Relaxed surfaces of Sn7Nb12O44 (P-1)

Miller indices refer to the conventional cell with roughly a = 14.4 Å, b = 9.7 Å, c = 5.7 Å, alpha = 90.0°, beta = 97.9°, gamma = 80.3°. A slab's termination, or an adsorbate's site, needn't be the most stable one. Unless it was free, the lattice is the bulk crystal's, which may come from another functional.

A (010) slab (36 Nb, 132 O and 21 Sn atoms), relaxed in r2SCAN with the first 75 atoms held:
189
Lattice="5.6484 0 0 2.0515 14.2283 0 0 0 44.6442" pbc="T T F"
Nb 5.714 7.423 16.68
O 1.078 3.017 16.78
O 5.505 0.551 16.961
O 5.27 5.575 17.048
Nb 3.668 10.128 17.029
O 3.88 2.861 17.39
O 3.854 8.079 17.683
Nb 4.067 0.811 18.044
O 2.464 5.365 18.025
O 2.229 10.389 18.112
O 6.656 7.923 18.294
Nb 2.02 3.517 18.394
O 5.84 13.29 18.613
O 4.966 10.525 18.727
O 2.261 1.519 18.933
Nb 2.932 6.962 18.977
O 3.237 13.032 19.326
O 0.57 3.727 19.458
Sn 6.67 9.601 19.552
O 5.036 1.377 19.661
Nb 4.769 12.158 19.799
O 3.405 3.706 19.92
O 4.364 6.407 19.913
O 2.705 8.64 20.216
Sn 1.151 0.543 20.395
O 1.538 6.294 20.379
O 6.506 11.308 20.701
Nb 4.836 3.19 20.86
O 5.531 8.557 20.919
O 3.719 11.131 21.237
O 4.855 13.781 21.163
Nb 5.758 6.552 21.411
O 1.045 2.193 21.612
O 2.045 13.757 21.789
O 5.272 4.739 21.861
Sn 3.815 9.171 21.876
O 3.874 2.089 22.142
Sn 2.078 11.762 22.322
O 3.878 7.206 22.502
Sn 3.937 0.124 22.768
O 2.479 4.556 22.783
O 2.11 9.766 22.856
O 1.058 7.102 23.032
Nb 1.994 2.743 23.234
O 6.085 12.393 23.407
O 4.948 9.743 23.481
O 2.221 0.738 23.726
Nb 2.916 6.105 23.784
O 3.297 12.215 23.944
Sn 6.601 8.752 24.249
O 0.565 3.001 24.265
O 5.046 0.656 24.428
O 3.388 2.888 24.731
O 4.347 5.589 24.724
Nb 5.034 11.365 24.846
O 2.716 7.918 24.983
Sn 3.133 13.922 25.093
O 1.534 5.568 25.186
O 6.566 10.492 25.318
Nb 4.82 2.333 25.668
O 5.49 7.776 25.712
O 4.838 12.999 25.917
O 3.964 10.233 26.031
Nb 5.732 5.778 26.25
O 1.096 1.373 26.351
O 1.926 13.134 26.532
O 5.288 3.93 26.619
Nb 3.685 8.484 26.6
O 3.897 1.217 26.961
O 3.872 6.434 27.254
O 2.481 3.72 27.596
Nb 6.135 13.395 27.615
O 2.247 8.745 27.683
O 1.025 6.278 27.864
Nb 2.038 1.872 27.965
O 5.413 2.405 7.345
O 3.286 4.225 7.689
O 2.408 6.969 8.419
Nb 4.126 2.541 8.461
O 1.497 9.789 8.696
O 3.669 0.717 8.836
Nb 2.236 5.06 8.994
O 5.145 12.163 9.217
O 2.157 3.134 9.527
Nb 2.589 8.489 9.515
O 6.105 5.254 9.718
O 1.147 0.333 9.753
Sn 6.682 11.212 10.101
Nb 4.848 13.802 10.103
O 5.016 2.922 10.151
O 4.333 8.187 10.284
O 3.402 5.392 10.408
O 2.775 10.365 10.687
Sn 1.144 2.058 10.85
O 1.457 7.878 10.849
O 6.625 12.983 11.115
Nb 4.987 4.762 11.248
O 5.565 10.207 11.433
O 2.864 1.156 11.561
O 3.8 12.814 11.716
Nb 5.52 8.188 11.844
O 1.023 3.83 12.043
O 5.684 1.174 12.296
O 5.259 6.339 12.267
Sn 3.836 10.881 12.325
O 3.886 3.729 12.534
Sn 2.13 13.404 12.763
O 3.858 8.843 12.917
Sn 3.933 1.759 13.18
O 2.466 6.195 13.202
O 2.113 11.411 13.308
O 6.64 8.705 13.44
Nb 2.019 4.375 13.664
O 4.943 11.376 13.95
O 6.111 14.029 13.861
O 2.22 2.373 14.145
Nb 2.856 7.733 14.229
O 3.312 13.848 14.407
O 6.24 4.632 14.699
Sn 6.59 10.37 14.657
O 5.039 2.301 14.857
O 3.399 4.531 15.149
O 4.311 7.232 15.143
Nb 5.068 13.014 15.289
O 2.696 9.541 15.405
Sn 1.073 1.33 15.522
O 1.519 7.179 15.619
O 6.569 12.101 15.766
Nb 4.822 3.966 16.099
O 5.476 9.399 16.136
O 2.78 0.42 16.361
O 3.965 11.866 16.469
O 5.839 11.657 28.176
O 4.972 8.875 28.284
Nb 2.93 5.329 28.545
O 4.327 14.125 28.508
O 3.235 11.422 28.878
O 0.584 2.116 29.025
Sn 6.679 7.965 29.122
O 7.108 13.983 29.239
Nb 4.736 10.509 29.355
O 3.441 2.063 29.501
O 4.353 4.764 29.495
O 2.713 6.994 29.787
O 1.512 4.663 29.945
Sn 3.213 13.154 29.987
O 6.491 9.676 30.237
Nb 4.896 1.562 30.415
O 5.532 6.922 30.499
O 4.86 12.147 30.694
O 3.693 9.494 30.783
Nb 5.733 4.92 30.98
O 1.112 0.59 31.205
O 2.042 12.112 31.336
O 5.286 3.1 31.442
Sn 3.819 7.536 31.464
O 3.894 0.452 31.727
Sn 2.025 10.119 31.882
O 3.866 5.566 32.11
O 2.068 8.121 32.348
Sn 5.967 12.642 32.32
O 2.493 2.957 32.377
O 1.08 5.465 32.602
Nb 2.232 1.107 32.8
O 6.003 10.709 32.928
O 4.888 8.139 33.083
O 4.238 13.316 33.211
Nb 2.765 4.533 33.396
O 3.179 10.541 33.529
O 0.647 1.417 33.795
Sn 6.608 7.237 33.794
O 7.028 13.159 33.957
O 4.35 3.903 34.236
O 3.419 1.108 34.36
O 2.736 6.373 34.493
Nb 4.956 9.721 34.542
Sn 3.121 12.312 34.544
O 1.647 4.041 34.926
O 6.605 8.963 34.891
Nb 5.162 0.806 35.13
O 5.595 6.161 35.118
O 4.659 11.36 35.427
Nb 5.516 4.235 35.65
O 4.083 8.578 35.808
O 2.658 13.735 35.948
O 5.344 2.326 36.226
Nb 3.626 6.754 36.184
O 4.466 5.07 36.956
O 2.339 6.89 37.299
